Relaxed crystal structures

Bi2CoMnO6 (R3), relaxed in r2SCAN+U:
{"group": "R3", "cell": {"a": 5.536, "c": 13.611}, "sites": [["Bi", "3a", 0, 0, 0], ["Bi", "3a", 0, 0, 0.4982], ["Co", "3a", 0, 0, 0.2262], ["Mn", "3a", 0, 0, 0.7181], ["O", "9b", 0.4447, 0.0317, 0.9613], ["O", "9b", 0.9989, 0.5644, 0.4566]]}

Bi2CoMnO6 (R3), relaxed in HSE06:
{"group": "R3", "cell": {"a": 5.52, "c": 13.664}, "sites": [["Bi", "3a", 0, 0, 0], ["Bi", "3a", 0, 0, 0.4976], ["Co", "3a", 0, 0, 0.222], ["Mn", "3a", 0, 0, 0.7139], ["O", "9b", 0.4494, 0.0331, 0.9579], ["O", "9b", 1.0001, 0.5615, 0.4517]]}

Co3TeO6 (R3), relaxed in r2SCAN+U:
{"group": "R3", "cell": {"a": 5.209, "c": 13.798}, "sites": [["Co", "3a", 0, 0, 0.356], ["Co", "3a", 0, 0, 0.6345], ["Co", "3a", 0, 0, 0.8485], ["Te", "3a", 0, 0, 0.1456], ["O", "9b", 0.2866, -0.009, 0.235], ["O", "9b", 0.668, 0.9683, 0.7416]]}

CoMn2TeO6 (R3), relaxed in r2SCAN+U:
{"group": "R3", "cell": {"a": 5.28, "c": 14.224}, "sites": [["Mn", "3a", 0, 0, 0.358], ["Mn", "3a", 0, 0, 0.632], ["Co", "3a", 0, 0, 0.8444], ["Te", "3a", 0, 0, 0.1473], ["O", "9b", 0.2889, 0.9987, 0.2328], ["O", "9b", 0.6633, 0.9599, 0.7439]]}

CoFe2GeO6 (R3), relaxed in r2SCAN+U:
{"group": "R3", "cell": {"a": 5.053, "c": 13.499}, "sites": [["Fe", "3a", 0, 0, 0.356], ["Fe", "3a", 0, 0, 0.6398], ["Co", "3a", 0, 0, 0.8538], ["Ge", "3a", 0, 0, 0.1473], ["O", "9b", 0.2815, 0.9826, 0.2427], ["O", "9b", 0.6694, 0.9761, 0.7464]]}

Co6Fe3Ge3O16 (Cm), relaxed in r2SCAN+U:
{"group": "Cm", "cell": {"a": 10.283, "b": 5.92, "c": 10.248, "beta": 109.37}, "sites": [["Co", "2a", 0.0635, 0, 0.1895], ["Fe", "2a", 0.7519, 0, 0.2401], ["Fe", "2a", 0.2522, 0, 0.7469], ["Ge", "2a", 0.439, 0, 0.3056], ["Ge", "2a", 0.5623, 0, 0.6841], ["Ge", "2a", 0.9413, 0, 0.809], ["Fe", "2a", 0.5039, 0, -0.0002], ["Co", "4b", 0.2492, 0.2534, 0.9955], ["Co", "2a", 0.0032, 0, 0.4978], ["Co", "4b", 0.7499, 0.2525, 0.4977], ["O", "2a", 0.1322, 0, 0.3903], ["O", "2a", 0.3792, 0, 0.1202], ["O", "2a", 0.6189, 0, 0.8682], ["O", "2a", 0.8769, 0, 0.6235], ["O", "2a", 0.8622, 0, 0.1181], ["O", "4b", 0.1263, 0.2732, 0.1172], ["O", "2a", 0.6235, 0, 0.3662], ["O", "4b", 0.3744, 0.2471, 0.3644], ["O", "2a", 0.38, 0, 0.6259], ["O", "4b", 0.6254, 0.2444, 0.6269], ["O", "2a", 0.1249, 0, 0.8711], ["O", "4b", 0.8825, 0.2464, 0.873]]}

Co4Fe5Ge3O16 (Cm), relaxed in r2SCAN+U:
{"group": "Cm", "cell": {"a": 10.363, "b": 5.93, "c": 10.242, "beta": 109.38}, "sites": [["Co", "2a", 0.0635, 0, 0.1895], ["Fe", "2a", 0.7538, 0, 0.2438], ["Fe", "2a", 0.255, 0, 0.7485], ["Ge", "2a", 0.4406, 0, 0.306], ["Ge", "2a", 0.5649, 0, 0.6871], ["Ge", "2a", 0.9454, 0, 0.8137], ["Fe", "2a", 0.5072, 0, 0.0024], ["Co", "4b", 0.2517, 0.2538, 0.998], ["Co", "2a", 0.0062, 0, 0.5004], ["Fe", "4b", 0.7528, 0.251, 0.4983], ["O", "2a", 0.135, 0, 0.3914], ["O", "2a", 0.381, 0, 0.1205], ["O", "2a", 0.6219, 0, 0.8714], ["O", "2a", 0.8794, 0, 0.628], ["O", "2a", 0.8636, 0, 0.1205], ["O", "4b", 0.1288, 0.2731, 0.1197], ["O", "2a", 0.6226, 0, 0.3662], ["O", "4b", 0.3781, 0.247, 0.3657], ["O", "2a", 0.3846, 0, 0.6296], ["O", "4b", 0.6268, 0.2441, 0.6291], ["O", "2a", 0.1278, 0, 0.8734], ["O", "4b", 0.8857, 0.2464, 0.8761]]}

Co4Fe5Ge3O16 (Cm), relaxed in r2SCAN+U:
{"group": "Im", "cell": {"a": 11.936, "b": 5.948, "c": 8.46, "beta": 90.53}, "sites": [["Fe", "2a", 0, 0, 0], ["Fe", "2a", 0.4988, 0, -0.0016], ["Fe", "2a", 0.2533, 0, 0.9797], ["Fe", "2a", 0.7448, 0, 0.0152], ["Co", "4b", 0.1279, 0.2492, 0.2523], ["Co", "4b", 0.3749, 0.2499, 0.2511], ["Fe", "2a", 0.1173, 0, 0.6244], ["Ge", "2a", 0.3795, 0, 0.623], ["Ge", "2a", 0.6201, 0, 0.3846], ["Ge", "2a", 0.883, 0, 0.3814], ["O", "2a", 0.2517, 0, 0.2235], ["O", "2a", 0.7538, 0, 0.7841], ["O", "2a", 0.2574, 0, 0.7406], ["O", "2a", 0.7507, 0, 0.2704], ["O", "2a", 0.9973, 0, 0.2502], ["O", "2a", 0.5044, 0, 0.2547], ["O", "2a", 0.501, 0, 0.7444], ["O", "2a", 0.9947, 0, 0.7593], ["O", "4b", 0.1245, 0.2557, 1.0001], ["O", "4b", 0.3813, 0.2582, 0.9992], ["O", "4b", 0.6284, 0.2373, 1.0012], ["O", "4b", 0.8704, 0.2505, 0.0084]]}

Co4Fe5Ge3O16 (Pm), relaxed in r2SCAN+U:
{"group": "Pm", "cell": {"a": 5.934, "b": 5.929, "c": 8.386, "beta": 89.57}, "sites": [["Fe", "1a", 0, 0, 0], ["Ge", "1a", 0.4929, 0, 0.2507], ["Ge", "1b", 0.4939, 0.5, 0.4938], ["Ge", "1b", -0.0065, 0.5, 0.7476], ["Fe", "1b", 0.2431, 0.5, 0.1197], ["Co", "1b", 0.7495, 0.5, 0.1264], ["Fe", "2c", 0.4961, 0.2472, 0.8709], ["Co", "2c", -0.0046, 0.2508, 0.3736], ["Co", "1a", 0.2455, 0, 0.6241], ["Fe", "1a", 0.7429, 0, 0.6252], ["O", "2c", 0.0059, 0.2654, 0.1289], ["O", "1a", 0.2607, 0, 0.8701], ["O", "1a", 0.7472, 0, 0.8694], ["O", "2c", 0.4908, 0.2485, 0.1291], ["O", "1a", 0.2449, 0, 0.3716], ["O", "1a", 0.7393, 0, 0.3704], ["O", "2c", 0.4913, 0.2569, 0.6154], ["O", "1b", 0.2519, 0.5, 0.368], ["O", "1b", 0.7434, 0.5, 0.374], ["O", "2c", -0.0021, 0.2562, 0.6254], ["O", "1b", 0.2338, 0.5, 0.8752], ["O", "1b", 0.7466, 0.5, 0.8718]]}
